Relaxed structures from a DFT study of these cases:
- an O vacancy with added 2 H near the interface of amorphous HfO2 on amorphous In3GaZn2O8
- an O vacancy near the interface of amorphous HfO2 on amorphous In3GaZn2O8

They can include metastable forms and reference structures, such as a clean host or a free molecule. Learned potentials proposed many of the starting structures, and made any amorphous part.

A periodic cell (Ga10H2Hf40In30O159Zn20, charge +4), relaxed in HSE06:
261
Lattice="11 0 0 0 11 0 0 0 26.6804" pbc="T T T"
O 6.145 8.683 0.223
In 1.674 9.219 0.218
H 5.989 0.532 0.327
O 4.293 5.803 0.288
O 5.026 0.356 0.489
O 3.476 8.331 0.64
Ga 0.742 4.098 0.785
In 9.482 1.768 0.891
O 10.439 5.449 0.955
O 0.34 7.799 1.12
Zn 4.975 2.328 1.256
O 6.989 5.275 1.461
Zn 6.813 7.25 1.499
O 8.737 7.497 1.603
In 9.8 9.318 1.827
O 0.54 2.558 1.882
In 4.811 9.532 1.882
O 0.749 10.201 1.865
In 1.867 0.949 2.006
O 1.832 5.066 2.038
In 3.595 6.507 2.071
O 9.058 0.215 2.343
In 8.862 5.232 2.365
O 3.454 2.214 2.456
Ga 0.665 6.493 2.452
O 9.093 3.115 2.632
O 5.291 7.649 2.744
O 6.183 2.32 2.792
Zn 7.283 0.755 2.908
O 3.192 10.457 2.863
Zn 6.192 4.225 2.958
O 2.077 7.432 3.193
Zn 3.057 3.873 3.344
O 4.548 5.114 3.463
O 5.859 10.556 3.456
O 10.35 6.044 3.675
In 1.613 9.341 3.735
Zn 4.351 0.926 3.789
In 0.169 3.152 3.909
O 10.332 9.139 3.921
O 7.587 5.194 4.146
O 0.799 1.028 4.173
Zn 8.238 2.757 4.41
In 9.95 0.119 4.588
In 5.545 6.684 4.657
O 7.318 7.99 4.712
O 1.878 3.889 4.823
In 9.313 7.473 4.756
O 7.995 0.704 4.895
In 6.655 9.816 5.325
O 3.552 1.194 5.48
O 9.89 3.154 5.455
O 3.65 6.886 5.632
O 1.857 9.341 5.768
O 7.014 3.118 5.942
Ga 7.654 4.844 5.995
In 1.601 1.026 6.245
In 2.573 5.193 6.293
O 4.77 9.561 6.286
O 6.159 5.81 6.411
O 10.686 0.024 6.529
O 9.872 8.016 6.62
Ga 3.294 8.425 6.557
Ga 4.279 0.251 6.913
Zn 0.353 9.166 7.039
In 7.6 1.351 7.1
Zn 5.378 3.373 7.084
O 8.98 5.347 7.109
O 7.459 10.278 7.163
O 5.541 1.431 7.453
O 0.947 5.438 7.464
In 10.553 3.858 7.564
O 3.829 4.282 7.596
O 2.757 0.163 7.893
O 0.911 2.195 7.881
Ga 9.169 6.991 7.944
O 9.124 2.293 8.051
Zn 6.176 6.136 8.267
O 2.766 8.048 8.263
In 10.361 0.573 8.572
O 7.558 7.464 8.741
O 6.342 4.129 8.791
O 0.486 9.755 8.9
Zn 1.447 6.639 8.992
In 7.062 9.548 9.086
O 10.428 6.991 9.28
Zn 2.146 1.923 9.371
Zn 5.415 1.211 9.499
O 7.313 1.274 9.627
In 2.604 9.728 9.574
O 5.067 10.286 9.558
O 9.995 4.243 9.719
In 4.308 4.439 9.679
O 9.035 10.028 9.707
In 8.01 3.372 9.755
O 4.014 2.41 9.888
O 5.24 6.411 9.937
O 2.633 5.637 10.271
Ga 10.503 8.78 10.278
O 10.429 1.182 10.515
O 2.322 0.431 10.735
O 1.332 8.028 10.747
Ga 9.799 5.885 10.773
In 6.998 7.015 11.094
In 8.506 0.569 11.2
O 1.662 2.942 11.176
O 8.012 5.242 11.179
In 3.719 7.167 11.205
O 6.689 9.033 11.18
O 9.183 7.642 11.317
In 10.612 3.017 11.54
O 3.578 9.147 11.558
Ga 5.195 10.068 11.556
O 8.516 2.678 11.74
Zn 0.757 0.373 11.838
In 3.573 1.87 11.929
O 4.067 4.059 12.07
In 2.03 4.752 12.121
O 10.791 9.687 12.094
O 5.455 0.846 12.171
O 10.87 5.19 12.152
O 5.386 6.751 12.598
In 1.303 8.334 12.824
Zn 8.075 4.172 12.903
O 8.059 10.706 12.986
O 10.867 1.53 13.15
In 9.105 8.798 13.069
O 2.596 6.591 13.184
Ga 4.993 5.072 13.263
O 2.667 0.997 13.599
O 5.227 9.846 13.68
O 6.411 4.071 13.78
O 10.686 7.48 13.86
O 1.267 3.945 13.965
Zn 5.88 8.04 14.044
O 7.734 7.703 14.062
Hf 6.402 0.389 14.197
O 9.211 4.593 14.408
Hf 10.983 5.576 14.358
Zn 3.408 10.349 14.376
Zn 9.825 0.751 14.668
Hf 1.224 2.037 14.677
O 2.238 8.765 14.697
O 4.351 5.279 15.005
O 5.242 1.914 15.072
Hf 3.18 6.973 15.328
O 8.135 0.365 15.368
O 0.556 10.994 15.401
Zn 8.302 6.711 15.551
O 10.466 2.442 15.669
Hf 5.869 3.876 15.744
O 4.902 7.992 15.725
O 1.508 5.931 15.815
O 2.511 2.368 16.236
O 5.897 10.754 16.197
O 7.528 2.757 16.345
O 10.02 5.934 16.252
Hf 9.261 3.86 16.41
O 7.023 5.396 16.387
O 3.191 10.668 16.375
Hf 1.374 9.747 16.661
Hf 4.382 1.222 16.805
O 7.666 7.915 17.064
Hf 7.855 0.875 17.279
O 2.552 7.798 17.305
O 10.852 8.26 17.327
Hf 5.879 8.944 17.269
O 4.739 3.407 17.361
O 0.153 4.103 17.598
Hf 0.63 6.367 17.608
O 9.584 10.658 17.655
Hf 2.007 3.271 17.914
O 8.666 4.61 18.228
O 5.981 1.276 18.293
O 9.244 2.019 18.31
Hf 9.105 8.79 18.3
Hf 7.1 5.975 18.353
O 5.329 7.284 18.39
O 7.303 10.05 18.475
O 1.39 10.599 18.523
O 3.394 1.874 18.677
O 2.211 5.158 18.703
O 4.688 9.761 18.811
O 0.887 2.079 19.098
Hf 3.542 8.041 19.16
Hf 10.499 0.507 19.291
Hf 5.229 2.968 19.398
Hf 10.079 3.638 19.416
O 6.149 4.708 19.477
O 10.709 5.859 19.514
O 8.369 7.16 19.464
O 1.509 7.699 19.755
O 10.163 9.365 19.934
Hf 2.606 0.574 20.057
Hf 6.227 10.991 20.107
O 6.796 2.192 20.507
Hf 1.557 5.76 20.598
O 3.7 6.618 20.597
O 4.552 1.059 20.755
O 9.899 1.941 20.752
O 8.762 4.463 20.766
O 2.979 9.593 20.772
O 8.037 10.815 20.924
O 0.755 0.122 21.014
O 0.549 3.986 21.012
O 4.335 3.718 21.13
Hf 9.339 6.346 21.099
Hf 0.771 9.036 21.182
O 2.337 1.941 21.628
O 5.883 9.715 21.785
Hf 7.435 3.452 21.867
O 0.144 6.982 21.895
Hf 0.398 2.163 22.032
O 8.03 7.616 22.03
Hf 4.418 5.551 22.162
O 6.433 5.17 22.431
Hf 8.041 9.578 22.405
O 2.31 5.663 22.503
Hf 4.084 2.243 22.613
Hf 4.017 9.223 22.617
O 10.123 9.395 22.732
O 1.995 8.61 22.873
O 8.936 5.453 23.062
O 4.012 0.171 23.195
O 6.15 2.303 23.221
O 4.806 7.385 23.218
O 8.756 2.716 23.287
O 4.076 4.129 23.623
O 0.604 0.687 23.712
Hf 7.303 6.576 23.723
Hf 1.347 6.899 23.744
O 0.316 3.255 23.804
H 5.808 10.971 23.809
O 8.493 10.909 24.131
O 7.192 8.616 24.228
Hf 10.471 10.257 24.524
Hf 7.495 1.803 24.618
O 3.085 1.994 24.58
Hf 9.652 4.29 24.56
O 6.008 0.15 24.748
O 3.859 9.284 24.828
O 10.994 5.913 24.942
O 2.864 6.408 24.997
O 5.856 5.984 25.085
O 0.523 8.538 25.217
Hf 3.902 0.264 25.258
Hf 1.018 1.981 25.265
O 8.463 6.207 25.451
O 8.002 3.488 25.572
Hf 3.736 4.365 25.56
Hf 4.491 7.432 25.559
Hf 7.423 9.811 25.795
O 10.642 0.629 26.105
O 10.505 3.175 26.239
O 9.261 9.162 26.235
O 5.207 3.214 26.289
O 2.056 3.584 26.284
Zn 6.665 4.683 26.346
Hf 10.029 7.097 26.32
O 2.271 0.293 26.478
O 7.668 0.797 26.553

A periodic cell (Ga10H2Hf40In30O159Zn20, charge +2), relaxed in HSE06:
261
Lattice="11 0 0 0 11 0 0 0 26.6804" pbc="T T T"
O 5.111 3.222 0.112
In 1.691 9.283 0.231
O 4.299 5.809 0.292
Zn 5.95 1.506 0.655
Ga 0.756 4.122 0.717
O 3.518 8.419 0.676
H 4.602 0.378 0.75
O 10.415 5.454 0.899
In 9.566 1.847 0.969
O 0.342 7.834 1.103
O 6.796 10.008 1.268
O 6.987 5.296 1.419
Zn 6.809 7.361 1.464
H 3.725 2.46 1.59
O 8.751 7.469 1.656
In 9.765 9.339 1.795
O 0.467 2.672 1.926
O 1.872 5.114 1.925
O 0.753 10.219 1.919
Zn 5.647 3.994 1.984
In 3.65 6.597 2.045
In 4.816 9.618 2.008
O 9.201 0.265 2.421
In 1.663 1.021 2.35
In 8.817 5.292 2.364
Ga 0.687 6.495 2.379
O 3.339 2.339 2.472
O 6.178 2.123 2.622
Zn 7.255 0.251 2.716
O 9.039 3.198 2.753
O 5.329 7.673 2.764
O 3.115 10.559 2.97
O 2.102 7.39 3.193
O 4.608 5.046 3.293
Zn 2.929 4.082 3.365
O 10.482 5.924 3.635
O 5.708 10.605 3.734
Zn 4.415 1.062 3.775
In 1.609 9.259 3.755
Zn 7.595 2.548 3.935
O 10.312 9.082 3.91
In 10.895 3.484 4.011
O 0.612 1.315 4.257
O 7.9 5.635 4.264
In 9.909 0.089 4.552
In 5.741 6.519 4.612
In 9.218 7.386 4.686
O 1.768 3.993 4.835
O 7.253 8.072 4.828
O 7.972 0.678 4.861
O 3.454 1.317 5.414
In 6.587 9.838 5.469
O 7.026 3.104 5.691
O 9.749 3.688 5.668
O 3.791 6.866 5.657
O 1.854 9.236 5.778
Ga 8.044 4.671 5.888
In 1.524 1.215 6.248
In 2.566 5.259 6.315
O 6.274 5.515 6.347
O 4.716 9.666 6.43
O 10.684 0.054 6.502
O 9.871 7.942 6.553
Ga 3.348 8.41 6.564
Ga 4.21 0.405 6.853
In 7.607 1.437 6.923
Zn 5.477 3.583 6.915
Zn 0.314 9.166 6.989
O 7.502 10.375 7.226
O 5.544 1.538 7.361
O 3.801 4.227 7.541
O 8.78 5.33 7.466
O 0.968 5.535 7.52
In 10.537 3.985 7.694
O 2.703 0.321 7.87
O 0.835 2.285 7.915
Ga 9.126 7.065 7.953
O 9.06 2.294 8.06
Zn 6.357 6.055 8.177
O 2.818 8.082 8.291
In 10.291 0.568 8.564
O 7.508 7.577 8.725
O 6.327 4.071 8.798
O 0.476 9.766 8.86
Zn 1.446 6.725 9.032
In 7.023 9.681 9.116
O 10.38 7.024 9.298
Zn 5.401 1.299 9.388
Zn 2.121 1.953 9.363
In 2.626 9.803 9.511
In 4.313 4.456 9.593
O 4.979 10.377 9.582
O 7.27 1.224 9.714
O 9.041 10.036 9.741
In 8.002 3.343 9.753
O 10.013 4.23 9.793
O 5.274 6.403 9.841
O 3.987 2.443 9.891
O 2.662 5.659 10.265
Ga 10.498 8.799 10.273
O 10.422 1.2 10.508
O 2.311 0.45 10.728
O 1.293 8.022 10.723
Ga 9.784 5.903 10.787
In 7.002 7.056 11.001
In 3.784 7.189 11.127
In 8.519 0.579 11.244
O 1.653 2.963 11.189
O 7.996 5.261 11.16
O 6.621 9.069 11.157
O 9.146 7.659 11.339
In 10.611 3.028 11.569
O 3.539 9.143 11.559
Ga 5.139 10.118 11.552
Zn 0.753 0.379 11.831
O 8.512 2.695 11.758
In 3.568 1.905 11.925
O 4.056 4.066 12.091
In 2.038 4.784 12.111
O 10.801 9.69 12.1
O 5.423 0.866 12.232
O 10.874 5.226 12.164
O 5.406 6.757 12.556
In 1.332 8.331 12.793
Zn 8.059 4.207 12.893
O 8.053 10.691 13.009
O 10.846 1.522 13.15
In 9.123 8.796 13.092
O 2.607 6.6 13.189
Ga 4.994 5.091 13.254
O 2.641 1.002 13.581
O 5.201 9.84 13.68
O 6.405 4.086 13.788
O 10.707 7.494 13.864
O 1.256 3.947 13.958
Zn 5.873 8.04 14.021
O 7.734 7.749 14.111
Hf 6.38 0.383 14.201
O 9.204 4.609 14.404
Hf 10.983 5.585 14.362
Zn 3.387 10.361 14.363
Zn 9.81 0.749 14.68
Hf 1.21 2.044 14.672
O 2.23 8.769 14.694
O 4.348 5.291 14.998
O 5.235 1.913 15.083
Hf 3.17 6.977 15.322
O 8.115 0.392 15.378
O 0.534 10.989 15.399
Zn 8.298 6.715 15.566
O 10.453 2.449 15.655
Hf 5.851 3.877 15.748
O 4.898 7.986 15.717
O 1.504 5.931 15.821
O 2.491 2.359 16.23
O 5.882 10.743 16.196
O 10.016 5.938 16.255
O 7.513 2.773 16.355
Hf 9.254 3.865 16.413
O 7.009 5.403 16.383
O 3.171 10.674 16.353
Hf 1.367 9.739 16.649
Hf 4.372 1.211 16.814
O 7.653 7.912 17.084
Hf 7.842 0.886 17.289
O 4.689 3.401 17.346
O 2.536 7.799 17.305
O 10.838 8.259 17.339
Hf 5.855 8.94 17.271
O 0.162 4.104 17.589
Hf 0.629 6.368 17.626
O 9.56 10.653 17.652
Hf 2.025 3.277 17.912
O 8.664 4.615 18.224
O 5.976 1.279 18.286
O 9.254 2.027 18.276
Hf 7.098 5.984 18.347
Hf 9.092 8.787 18.32
O 5.314 7.292 18.399
O 7.289 10.046 18.502
O 1.381 10.6 18.502
O 3.391 1.854 18.674
O 2.209 5.167 18.711
O 4.63 9.769 18.756
O 0.899 2.082 19.079
Hf 3.522 8.037 19.174
Hf 10.521 0.503 19.261
Hf 5.221 2.966 19.4
Hf 10.088 3.63 19.415
O 6.092 4.721 19.404
O 10.697 5.839 19.515
O 8.371 7.151 19.473
O 1.478 7.69 19.753
O 10.134 9.39 19.949
Hf 2.611 0.553 20.063
Hf 6.214 10.959 20.127
O 6.788 2.238 20.502
Hf 1.538 5.748 20.616
O 3.68 6.629 20.632
O 4.555 1.042 20.745
O 9.912 1.913 20.71
O 8.758 4.437 20.755
O 2.954 9.572 20.752
O 0.753 0.1 21.003
O 0.541 3.962 21.012
O 4.293 3.693 21.114
Hf 9.316 6.321 21.119
O 7.952 10.869 21.051
Hf 0.75 9.017 21.209
O 2.333 1.895 21.645
O 5.814 9.56 21.617
Hf 7.464 3.424 21.905
O 0.118 6.963 21.895
Hf 0.385 2.108 22.044
O 8.017 7.597 22.029
Hf 4.402 5.492 22.177
O 6.422 5.145 22.345
O 2.286 5.627 22.508
Hf 8.016 9.551 22.477
Hf 4.106 2.2 22.617
Hf 4.052 9.159 22.584
O 2.003 8.553 22.849
O 10.083 9.399 22.773
O 4.032 0.106 23.141
O 8.871 5.418 23.067
O 6.166 2.263 23.231
O 8.843 2.611 23.228
O 4.864 7.314 23.217
O 4.077 4.065 23.631
O 0.546 0.664 23.721
Hf 7.213 6.589 23.7
O 0.396 3.223 23.784
Hf 1.36 6.866 23.781
O 7.148 8.639 24.176
O 8.437 10.878 24.243
Hf 9.721 4.213 24.469
Hf 7.525 1.742 24.618
O 3.174 1.953 24.572
Hf 10.409 10.245 24.608
O 3.881 9.192 24.756
O 10.917 5.918 24.896
O 5.73 5.744 24.957
O 2.813 6.294 25.018
Hf 3.964 0.17 25.152
O 0.494 8.52 25.23
O 5.984 0.29 25.27
Hf 1.089 1.897 25.286
O 7.969 3.589 25.347
O 8.358 6.341 25.459
Hf 4.513 7.369 25.524
Hf 3.839 4.311 25.612
Hf 7.25 9.757 25.943
O 10.681 0.608 26.162
O 10.532 3.169 26.189
Zn 6.948 4.941 26.235
O 2.255 0.223 26.284
O 2.102 3.541 26.276
Hf 10.003 7.117 26.302
O 9.22 9.184 26.271
O 6.14 8.125 26.471
O 7.814 1.247 26.656

A periodic cell (Ga10H2Hf40In30O159Zn20, charge +1, net moment 1 μB), relaxed in HSE06:
261
Lattice="11 0 0 0 11 0 0 0 26.6804" pbc="T T T"
O 4.327 5.762 0.302
In 1.756 9.274 0.277
H 4.641 0.279 0.725
Ga 0.801 4.065 0.732
O 3.591 8.383 0.683
O 10.462 5.41 0.882
In 9.643 1.792 0.974
O 0.404 7.802 1.11
Zn 4.883 1.826 1.228
O 6.831 9.842 1.287
O 7.023 5.326 1.42
Zn 6.87 7.425 1.446
O 8.816 7.444 1.606
In 9.816 9.331 1.822
O 0.524 2.627 1.926
O 1.929 5.071 1.911
O 0.804 10.22 1.938
In 3.695 6.532 2.082
In 4.85 9.578 2.092
Zn 7.218 0.421 2.329
O 9.196 0.253 2.441
In 1.738 1.013 2.44
In 8.879 5.279 2.363
Ga 0.744 6.453 2.388
O 6.37 2.278 2.47
Zn 5.969 4.147 2.48
O 3.477 2.189 2.559
O 9.103 3.19 2.772
O 5.376 7.636 2.769
O 3.142 10.427 3.069
O 2.149 7.346 3.215
Zn 3 3.911 3.325
O 4.611 5.062 3.431
O 10.508 5.926 3.636
O 5.79 10.766 3.65
In 1.596 9.19 3.826
O 10.338 9.06 3.929
Zn 4.267 0.909 3.961
Zn 7.716 2.444 3.989
In 10.933 3.481 4.044
O 0.628 1.324 4.312
O 7.893 5.639 4.25
In 9.924 0.079 4.563
In 5.741 6.608 4.696
In 9.218 7.386 4.7
O 1.811 4.038 4.791
O 7.259 8.124 4.853
O 8.019 0.709 4.956
In 6.636 9.946 5.408
O 3.433 1.34 5.577
O 7.019 3.111 5.687
O 9.757 3.71 5.69
O 3.816 6.916 5.714
Ga 8.05 4.673 5.888
O 1.858 9.22 5.86
In 1.501 1.166 6.32
In 2.578 5.277 6.277
O 6.3 5.528 6.367
O 4.739 9.712 6.404
O 10.666 0.036 6.55
O 9.862 7.931 6.578
Ga 3.38 8.447 6.637
Zn 5.474 3.593 6.907
Ga 4.229 0.405 6.981
In 7.609 1.46 6.973
Zn 0.29 9.156 7.025
O 7.48 10.391 7.248
O 5.551 1.574 7.428
O 3.808 4.26 7.532
O 8.771 5.321 7.496
O 0.985 5.538 7.516
In 10.545 3.992 7.711
O 2.697 0.293 7.958
O 0.825 2.279 7.964
Ga 9.123 7.054 7.976
O 9.065 2.319 8.099
Zn 6.372 6.047 8.194
O 2.877 8.084 8.377
In 10.269 0.569 8.598
O 6.319 4.075 8.823
O 7.513 7.574 8.765
O 0.462 9.756 8.903
Zn 1.442 6.72 9.025
In 7.019 9.68 9.123
O 10.386 7.026 9.319
Zn 2.101 1.956 9.408
Zn 5.417 1.34 9.452
In 4.297 4.461 9.577
In 2.585 9.813 9.566
O 4.997 10.405 9.596
O 7.283 1.255 9.751
In 8.005 3.365 9.774
O 10.019 4.246 9.824
O 5.266 6.406 9.832
O 9.026 10.044 9.773
O 3.969 2.457 9.918
O 2.647 5.653 10.277
Ga 10.482 8.798 10.299
O 10.418 1.204 10.541
O 2.298 0.463 10.782
Ga 9.782 5.912 10.81
O 1.299 8.014 10.758
In 6.986 7.059 11.004
In 3.76 7.225 11.046
O 1.634 2.978 11.218
O 7.989 5.275 11.182
O 6.609 9.068 11.18
In 8.517 0.594 11.273
O 9.143 7.666 11.356
In 10.598 3.038 11.597
O 3.541 9.156 11.574
Ga 5.136 10.138 11.553
O 8.504 2.712 11.79
Zn 0.737 0.383 11.877
In 3.547 1.927 11.954
O 4.023 4.065 12.131
In 2.02 4.799 12.135
O 10.787 9.688 12.122
O 5.41 0.888 12.239
O 10.859 5.244 12.199
O 5.343 6.762 12.532
In 1.299 8.316 12.823
Zn 8.045 4.226 12.915
O 8.037 10.698 13.032
In 9.098 8.802 13.109
O 10.809 1.529 13.174
Ga 4.962 5.108 13.267
O 2.524 6.58 13.265
O 2.602 1.012 13.59
O 5.181 9.863 13.684
O 6.382 4.108 13.791
O 10.668 7.506 13.91
O 1.22 3.943 13.981
Zn 5.839 8.051 13.959
O 7.696 7.737 14.097
Hf 6.352 0.411 14.204
Zn 3.357 10.368 14.341
O 9.182 4.63 14.434
Hf 10.972 5.595 14.398
Zn 9.771 0.754 14.699
Hf 1.177 2.046 14.694
O 2.205 8.774 14.706
O 4.319 5.295 15.016
O 5.201 1.926 15.089
Hf 3.124 6.97 15.346
O 8.071 0.421 15.391
O 0.474 10.972 15.403
Zn 8.281 6.702 15.55
O 10.422 2.454 15.678
O 4.873 7.977 15.662
Hf 5.822 3.883 15.754
O 1.478 5.913 15.875
O 2.459 2.392 16.238
O 5.855 10.771 16.191
O 9.995 5.951 16.29
O 3.102 10.731 16.301
O 7.482 2.785 16.376
Hf 9.231 3.875 16.44
O 6.976 5.417 16.384
Hf 1.352 9.74 16.643
Hf 4.338 1.214 16.838
O 7.629 7.918 17.062
Hf 5.807 8.926 17.181
Hf 7.78 0.898 17.307
O 4.686 3.385 17.343
O 2.512 7.827 17.316
O 10.795 8.286 17.382
O 0.116 4.1 17.621
Hf 0.623 6.413 17.673
O 9.471 10.662 17.666
Hf 1.99 3.304 17.918
O 8.606 4.618 18.247
O 5.951 1.27 18.332
O 9.226 2.045 18.27
Hf 7.064 6.009 18.34
Hf 9.029 8.789 18.329
O 5.29 7.373 18.401
O 4.487 9.882 18.517
O 7.218 10.01 18.506
O 1.28 10.643 18.477
O 3.355 1.887 18.671
O 2.176 5.168 18.73
O 0.882 2.103 19.123
Hf 10.473 0.537 19.229
Hf 3.559 8.123 19.272
Hf 5.232 2.995 19.417
Hf 10.035 3.636 19.437
O 5.957 4.819 19.353
O 10.663 5.837 19.528
O 8.35 7.156 19.484
O 1.437 7.68 19.725
Hf 2.498 0.632 20.047
O 9.976 9.466 20.021
Hf 5.91 10.694 20.011
O 6.763 2.446 20.582
Hf 1.511 5.751 20.633
O 4.51 1.026 20.699
O 9.831 1.901 20.719
O 3.597 6.624 20.658
O 2.733 9.653 20.686
O 8.717 4.442 20.767
O 5.145 9.034 20.893
O 0.653 0.145 20.991
O 0.49 3.962 21.035
O 4.225 3.684 21.097
Hf 9.292 6.295 21.12
Hf 0.707 9.052 21.161
O 7.367 10.68 21.343
O 2.303 1.878 21.69
O 0.089 6.942 21.902
Hf 7.488 3.464 22.039
Hf 0.33 2.112 22.065
Hf 4.389 5.477 22.146
O 8.04 7.578 22.058
O 6.394 5.17 22.35
O 2.265 5.632 22.53
Hf 3.942 9.043 22.498
Hf 4.146 2.153 22.567
Hf 8.254 9.504 22.564
O 1.974 8.534 22.785
O 10.256 9.377 22.798
O 4.203 10.978 23.028
O 8.805 5.328 23.101
O 4.887 7.303 23.217
O 8.916 2.562 23.296
O 6.178 2.304 23.365
O 4.04 4.048 23.592
O 0.565 0.663 23.713
Hf 7.194 6.595 23.732
O 0.439 3.224 23.802
Hf 1.31 6.874 23.771
O 7.241 8.683 24.136
O 8.585 10.848 24.235
O 3.203 1.826 24.449
Hf 9.748 4.166 24.519
Hf 7.608 1.667 24.698
O 3.824 9.122 24.726
Hf 10.52 10.226 24.689
O 10.91 5.897 24.883
Hf 4.041 0.073 25.047
O 5.715 5.72 24.964
O 2.805 6.309 25.014
O 6.037 0.241 25.234
O 0.568 8.473 25.239
Hf 1.178 1.847 25.268
O 8.012 3.514 25.457
Hf 3.719 4.474 25.504
O 8.365 6.325 25.47
H 5.343 2.565 25.603
Hf 4.54 7.399 25.576
Hf 7.336 9.807 25.976
O 2.36 0.157 26.21
O 10.844 0.543 26.198
O 10.588 3.103 26.191
O 2.142 3.514 26.237
Zn 6.949 4.917 26.246
Hf 10.025 7.098 26.332
O 9.3 9.158 26.268
O 5.122 3.094 26.378
O 6.219 8.099 26.372
O 8.022 0.96 26.6
